Relaxed structures: R-3m B6As(0001) on 4H SiC(0001)A

1 cell of B6As(0001) on 4 of SiC(0001)A, with [1-210] along [11-20]; the film is strained by +0.3% and +0.3% in the plane and −0.1% along its normal. The learned potential PET-MAD placed the film on the substrate, for up to three pairs of terminations. DFT then relaxed up to 6 Å on each side of the interface, with the rest of the substrate held and the rest of the film rigid, and the same atoms of each slab alone.

The interface (10 As, 60 B, 40 C and 40 Si atoms), relaxed in r2SCAN+rVV10:
150
Lattice="6.1479 0 0 -3.074 5.3243 0 0 0 57.6" pbc="T T F"
C 1.532 0.915 6.995
C 0.015 3.538 7.006
C 3.045 3.537 7.001
Si 1.531 2.664 7.426
Si -1.545 2.845 7.501
Si -2.903 5.225 7.51
Si -0.171 5.233 7.503
C 3.09 0.01 9.411
C 6.129 0.01 9.412
C 4.609 2.639 9.412
C 1.536 2.662 9.417
Si 0.011 1.781 10.018
Si 3.061 1.78 10.018
Si -1.537 4.435 10.02
Si 1.536 4.423 10.018
C 0 1.775 11.914
C 3.074 1.775 11.914
C -1.537 4.437 11.914
C 1.537 4.437 11.914
Si 0 0 12.537
Si 3.074 0 12.537
Si -1.537 2.662 12.537
Si 1.537 2.662 12.537
C 0 0 14.423
C 3.074 0 14.423
C -1.537 2.662 14.423
C 1.537 2.662 14.423
Si 1.537 0.887 15.053
Si 4.611 0.887 15.053
Si 0 3.549 15.053
Si 3.074 3.549 15.053
C 1.537 0.887 16.945
C 4.611 0.887 16.945
C 0 3.549 16.945
C 3.074 3.549 16.945
Si 0 0 17.569
Si 3.074 0 17.569
Si -1.537 2.662 17.569
Si 1.537 2.662 17.569
C 0 0 19.454
C 3.074 0 19.454
C -1.537 2.662 19.454
C 1.537 2.662 19.454
Si 0 1.775 20.085
Si 3.074 1.775 20.085
Si -1.537 4.437 20.085
Si 1.537 4.437 20.085
C 0 1.775 21.977
C 3.074 1.775 21.977
C -1.537 4.437 21.977
C 1.537 4.437 21.977
Si 0 0 22.6
Si 3.074 0 22.6
Si -1.537 2.662 22.6
Si 1.537 2.662 22.6
C 0 0 24.485
C 3.074 0 24.485
C -1.537 2.662 24.485
C 1.537 2.662 24.485
Si 1.537 0.887 25.116
Si 4.611 0.887 25.116
Si 0 3.549 25.116
Si 3.074 3.549 25.116
C 1.549 0.88 27.013
C 4.599 0.881 27.012
C 0 3.535 27.029
C 3.073 3.553 26.981
Si 1.562 2.66 27.624
Si 4.584 2.661 27.621
Si 3.074 5.318 27.615
Si 0.001 5.304 27.676
C 0.001 0.007 29.455
C 1.598 2.673 29.518
C 4.548 2.675 29.511
C 0.002 5.274 29.607
Si -0.005 1.806 29.948
Si 3.075 1.722 30.163
Si -1.585 4.439 30.245
Si 1.589 4.439 30.249
C 0.011 2.197 31.684
B -2.176 4.65 32.207
B 2.198 4.653 32.208
B 0.02 0.894 32.444
As 3.086 1.584 32.673
B 3.083 3.5 33.231
B 1.439 0.603 33.362
B 4.741 0.611 33.359
B -1.66 4.274 33.9
B 1.682 4.282 33.901
B 0.019 1.325 34.121
As 0.014 3.293 34.377
B 3.083 3.934 34.997
B 0.977 0.243 35.081
B 5.202 0.253 35.079
B 2.145 0.928 36.197
B 4.038 0.946 36.196
B 3.077 2.582 36.161
As 0.012 3.284 36.794
B 1.696 2.274 37.257
B 4.455 2.313 37.26
B 0.035 5.236 37.256
B 1.721 0.686 37.927
B 4.474 0.722 37.926
B 3.064 3.089 37.925
As 3.087 5.048 38.372
B 3.093 0.403 39.002
B 2.134 2.041 39.003
B 4.031 2.053 39.002
B -0.936 2.72 40.137
B 0.966 2.733 40.137
B 0.008 4.37 40.137
As 3.087 5.051 40.766
B 0.035 1.687 41.211
B -1.378 4.049 41.212
B 1.381 4.088 41.216
B -1.353 2.461 41.882
B 1.401 2.497 41.881
B -0.01 4.864 41.881
As 3.087 1.499 42.327
B 0.019 2.178 42.957
B -0.94 3.816 42.958
B 0.957 3.828 42.957
B 0.008 0.821 44.092
B -2.108 4.508 44.092
B 2.138 4.495 44.092
As 3.086 1.501 44.721
B 1.381 0.538 45.171
B 4.77 0.499 45.168
B 3.109 3.461 45.166
B -0.011 1.314 45.836
B 1.721 4.235 45.837
B -1.674 4.272 45.836
As 0.014 3.273 46.234
B 0.963 0.283 46.909
B 5.202 0.267 46.91
B 3.096 3.945 46.908
B 2.128 0.949 48.054
B 4.045 0.945 48.057
B 3.093 2.603 48.054
As 0.012 3.276 48.623
B 1.668 2.322 49.109
B 4.509 2.317 49.116
B 0.01 5.186 49.113
B 1.603 0.647 49.767
B 4.569 0.644 49.772
B 3.088 3.211 49.768
As 3.088 5.047 50.618
B 3.084 0.575 50.657
B 2.279 1.967 50.657
B 3.889 1.967 50.662

The strained slab of R-3m B6As(0001) alone (10 As and 60 B atoms), relaxed in r2SCAN+rVV10:
70
Lattice="6.1479 0 0 -3.074 5.3243 0 0 0 32" pbc="T T F"
B 0.011 0.609 6.867
As 3.084 1.469 6.95
B -2.273 4.56 6.868
B 2.291 4.563 6.868
B 1.484 0.542 7.77
B 4.687 0.547 7.77
B 3.081 3.318 7.77
B 0.014 1.332 8.426
B -1.648 4.197 8.426
B 1.663 4.203 8.427
As 0.01 3.244 8.915
B 0.963 0.24 9.485
B 5.209 0.247 9.485
B 3.08 3.921 9.485
B 2.138 0.913 10.63
B 4.039 0.93 10.631
B 3.074 2.566 10.632
As 0.009 3.245 11.29
B 1.693 2.244 11.71
B 4.452 2.283 11.713
B 0.032 5.205 11.708
B 1.718 0.655 12.38
B 4.471 0.692 12.379
B 3.06 3.059 12.378
As 3.084 5.018 12.825
B 3.09 0.372 13.454
B 2.131 2.011 13.456
B 4.028 2.023 13.455
B -0.939 2.689 14.589
B 0.963 2.702 14.59
B 0.005 4.34 14.59
As 3.083 5.02 15.219
B 0.032 1.656 15.664
B -1.381 4.019 15.665
B 1.378 4.058 15.668
B -1.356 2.43 16.335
B 1.397 2.467 16.334
B -0.014 4.833 16.334
As 3.084 1.468 16.78
B 0.016 2.147 17.41
B -0.943 3.785 17.411
B 0.954 3.797 17.41
B 0.005 0.79 18.545
B -2.111 4.477 18.545
B 2.135 4.464 18.545
As 3.083 1.471 19.174
B 1.378 0.508 19.624
B 4.767 0.469 19.62
B 3.106 3.431 19.619
B -0.014 1.284 20.289
B -1.677 4.241 20.289
B 1.718 4.205 20.29
As 0.011 3.243 20.687
B 5.199 0.237 21.363
B 0.96 0.252 21.361
B 3.093 3.915 21.36
B 2.124 0.918 22.506
B 4.042 0.914 22.51
B 3.09 2.573 22.507
As 0.009 3.245 23.076
B 1.665 2.291 23.562
B 4.506 2.287 23.569
B 0.007 5.155 23.566
B 1.6 0.617 24.219
B 4.566 0.614 24.225
B 3.085 3.18 24.22
B 3.081 0.544 25.11
B 2.276 1.937 25.11
B 3.886 1.936 25.115
As 3.084 5.017 25.071

The interface (10 As, 60 B, 40 C and 40 Si atoms), relaxed in r2SCAN+rVV10:
150
Lattice="6.1479 0 0 -3.074 5.3243 0 0 0 57.6" pbc="T T F"
C 0.018 0.01 6.997
C 3.049 0.013 7.002
C 1.536 2.64 7.005
Si 1.532 0.888 7.434
Si 4.608 0.702 7.506
Si 0.149 3.639 7.503
Si 2.921 3.638 7.502
C 1.536 0.887 9.421
C 4.61 0.903 9.415
C -0.016 3.542 9.415
C 3.088 3.54 9.415
Si 0.014 0.008 9.999
Si 3.058 0.009 10.001
Si 1.536 2.645 10
Si 4.611 2.661 10.009
C 0 0 11.899
C 3.074 0 11.899
C -1.537 2.662 11.899
C 1.537 2.662 11.899
Si 0 1.775 12.53
Si 3.074 1.775 12.53
Si -1.537 4.437 12.53
Si 1.537 4.437 12.53
C 0 1.775 14.422
C 3.074 1.775 14.422
C -1.537 4.437 14.422
C 1.537 4.437 14.422
Si 0 0 15.045
Si 3.074 0 15.045
Si -1.537 2.662 15.045
Si 1.537 2.662 15.045
C 0 0 16.931
C 3.074 0 16.931
C -1.537 2.662 16.931
C 1.537 2.662 16.931
Si 1.537 0.887 17.561
Si 4.611 0.887 17.561
Si 0 3.549 17.561
Si 3.074 3.549 17.561
C 1.537 0.887 19.453
C 4.611 0.887 19.453
C 0 3.549 19.453
C 3.074 3.549 19.453
Si 0 0 20.076
Si 3.074 0 20.076
Si -1.537 2.662 20.076
Si 1.537 2.662 20.076
C 0 0 21.962
C 3.074 0 21.962
C -1.537 2.662 21.962
C 1.537 2.662 21.962
Si 0 1.775 22.593
Si 3.074 1.775 22.593
Si -1.537 4.437 22.593
Si 1.537 4.437 22.593
C 0 1.775 24.485
C 3.074 1.775 24.485
C -1.537 4.437 24.485
C 1.537 4.437 24.485
Si 0 0 25.108
Si 3.074 0 25.108
Si -1.537 2.662 25.108
Si 1.537 2.662 25.108
C 4.61 2.638 26.994
C 1.536 2.67 27.001
C 0.003 5.322 26.991
C 3.072 5.321 26.991
Si 1.537 0.88 27.614
Si -0.025 3.554 27.613
Si 3.097 3.553 27.616
Si 4.611 0.863 27.663
C 1.538 0.905 29.458
C -0.061 3.571 29.51
C 3.133 3.569 29.516
C 4.612 0.841 29.601
Si 1.533 2.704 29.945
Si 0.053 0.009 30.248
Si 3.024 0.008 30.245
Si 4.612 2.616 30.157
C 1.547 3.088 31.681
B 0.659 0.221 32.208
B 2.433 0.218 32.207
B 1.554 1.788 32.443
As 4.622 2.477 32.668
B -1.53 4.391 33.229
B 0.128 1.503 33.357
B 2.974 1.495 33.36
B -2.931 5.173 33.9
B -0.124 5.165 33.9
B 1.554 2.217 34.119
As 1.548 4.184 34.376
B -1.53 4.826 34.995
B 0.589 1.145 35.078
B 2.512 1.134 35.079
B -0.575 1.838 36.194
B 3.68 1.82 36.195
B -1.536 3.474 36.159
As 1.548 4.176 36.793
B 4.644 0.803 37.254
B -0.158 3.205 37.259
B 3.231 3.166 37.255
B -0.138 1.614 37.924
B 3.256 1.577 37.925
B -1.549 3.981 37.924
As 1.548 0.616 38.37
B 4.628 1.295 39
B -0.582 2.945 39.001
B 3.669 2.933 39.001
B 0.599 3.611 40.135
B 2.501 3.624 40.135
B 1.543 5.262 40.135
As 1.548 0.618 40.764
B 1.57 2.578 41.209
B 0.157 4.941 41.211
B 2.916 4.98 41.214
B 4.599 0.431 41.879
B 0.182 3.352 41.88
B 2.936 3.389 41.88
As 4.622 2.391 42.326
B 1.554 3.069 42.956
B 0.595 4.707 42.957
B 2.492 4.72 42.956
B 0.599 0.062 44.09
B 2.501 0.075 44.091
B 1.543 1.713 44.091
As 4.622 2.393 44.72
B 0.157 1.391 45.166
B 2.916 1.43 45.169
B -1.504 4.353 45.165
B 1.525 2.206 45.834
B -2.892 5.127 45.836
B -0.138 5.163 45.835
As 1.549 4.165 46.233
B 0.589 1.159 46.908
B 2.498 1.175 46.907
B -1.517 4.837 46.906
B -0.568 1.836 48.056
B 3.663 1.841 48.052
B -1.519 3.495 48.053
As 1.547 4.168 48.622
B 4.619 0.753 49.112
B -0.104 3.209 49.115
B 3.203 3.213 49.108
B -0.044 1.536 49.771
B 3.138 1.539 49.765
B -1.525 4.103 49.766
As 1.549 0.615 50.617
B 4.619 1.466 50.656
B -0.724 2.858 50.661
B 3.814 2.859 50.656

The interface (10 As, 60 B, 40 C and 40 Si atoms), relaxed in r2SCAN+rVV10:
150
Lattice="6.1479 0 0 -3.074 5.3243 0 0 0 57.6" pbc="T T F"
Si 3.072 1.773 6.524
C 3.071 3.441 7.447
C 1.629 0.942 7.452
C 4.512 0.941 7.45
C -0.004 3.549 7.586
Si 3.071 5.324 7.796
Si -1.455 2.71 8.144
Si 1.448 2.712 8.143
Si -0.003 5.225 8.145
C 3.073 5.324 9.851
C 3.073 0.009 10.023
C 1.545 2.656 10.022
C 4.6 2.656 10.022
Si -0.001 1.761 10.589
Si 3.073 1.773 10.622
Si -1.55 4.443 10.589
Si 1.548 4.443 10.589
C 0 1.775 12.491
C 3.074 1.775 12.491
C -1.537 4.437 12.491
C 1.537 4.437 12.491
Si 0 0 13.115
Si 3.074 0 13.115
Si -1.537 2.662 13.115
Si 1.537 2.662 13.115
C 0 0 15
C 3.074 0 15
C -1.537 2.662 15
C 1.537 2.662 15
Si 1.537 0.887 15.631
Si 4.611 0.887 15.631
Si 0 3.549 15.631
Si 3.074 3.549 15.631
C 1.537 0.887 17.523
C 4.611 0.887 17.523
C 0 3.549 17.523
C 3.074 3.549 17.523
Si 0 0 18.146
Si 3.074 0 18.146
Si -1.537 2.662 18.146
Si 1.537 2.662 18.146
C 0 0 20.032
C 3.074 0 20.032
C -1.537 2.662 20.032
C 1.537 2.662 20.032
Si 0 1.775 20.662
Si 3.074 1.775 20.662
Si -1.537 4.437 20.662
Si 1.537 4.437 20.662
C 0 1.775 22.554
C 3.074 1.775 22.554
C -1.537 4.437 22.554
C 1.537 4.437 22.554
Si 0 0 23.177
Si 3.074 0 23.177
Si -1.537 2.662 23.177
Si 1.537 2.662 23.177
C 0 0 25.063
C 3.074 0 25.063
C -1.537 2.662 25.063
C 1.537 2.662 25.063
Si 1.537 0.887 25.667
Si 4.611 0.883 25.704
Si 0.004 3.552 25.704
Si 3.07 3.552 25.704
C 1.536 0.888 27.523
C 4.61 0.879 27.613
C 0.006 3.554 27.613
C 3.065 3.554 27.613
Si 0.023 0.014 28.223
Si 3.05 0.014 28.224
Si 1.536 2.635 28.223
Si 4.61 2.663 28.212
C 4.609 2.663 30.037
C 0.298 0.174 30.097
C 2.774 0.173 30.098
C 1.534 2.317 30.097
Si -0.079 1.819 30.877
Si 3.147 1.82 30.876
Si -1.538 4.351 30.876
B -0.645 2.146 32.768
B 3.712 2.148 32.767
B -1.538 3.697 32.767
As 1.534 4.439 33.077
B 4.605 1.011 33.773
B -0.107 3.488 33.773
B 3.178 3.493 33.772
B -0.144 1.854 34.424
B 3.209 1.86 34.424
B -1.537 4.278 34.423
As 1.534 0.889 34.895
B 4.604 1.557 35.498
B -0.58 3.214 35.498
B 3.651 3.221 35.497
B 4.599 0.213 36.645
B 0.587 3.882 36.644
B 2.491 3.899 36.644
As 1.534 0.89 37.283
B 1.556 2.851 37.718
B 0.143 5.213 37.72
B 2.902 5.252 37.723
B 4.585 0.704 38.388
B 0.168 3.625 38.389
B 2.922 3.661 38.388
As 4.608 2.663 38.835
B 1.54 3.342 39.464
B 0.581 4.98 39.466
B 2.478 4.992 39.465
B 0.585 0.335 40.599
B 2.487 0.347 40.6
B 1.529 1.985 40.6
As 4.608 2.666 41.229
B 0.143 1.664 41.675
B 2.902 1.703 41.678
B -1.518 4.625 41.673
B 0.168 0.075 42.345
B 2.922 0.112 42.344
B 1.511 2.479 42.343
As 1.534 4.438 42.79
B 0.581 1.431 43.421
B 2.478 1.442 43.42
B -1.534 5.117 43.42
B -0.587 2.122 44.555
B 3.659 2.109 44.555
B -1.545 3.76 44.555
As 1.534 4.44 45.184
B 4.63 1.076 45.629
B 3.217 3.438 45.63
B -0.172 3.478 45.634
B 3.242 1.85 46.3
B -0.152 1.887 46.299
B -1.563 4.253 46.299
As 1.535 0.888 46.697
B 4.617 1.56 47.37
B -0.59 3.222 47.371
B 3.649 3.206 47.372
B 4.615 0.218 48.517
B 0.575 3.888 48.516
B 2.492 3.883 48.52
As 1.533 0.891 49.086
B 1.532 2.801 49.576
B 0.115 5.261 49.572
B 2.956 5.256 49.579
B 4.609 0.826 50.23
B 0.05 3.586 50.229
B 3.016 3.583 50.235
As 4.609 2.662 51.081
B 1.531 3.514 51.12
B 0.727 4.906 51.12
B 2.337 4.906 51.125
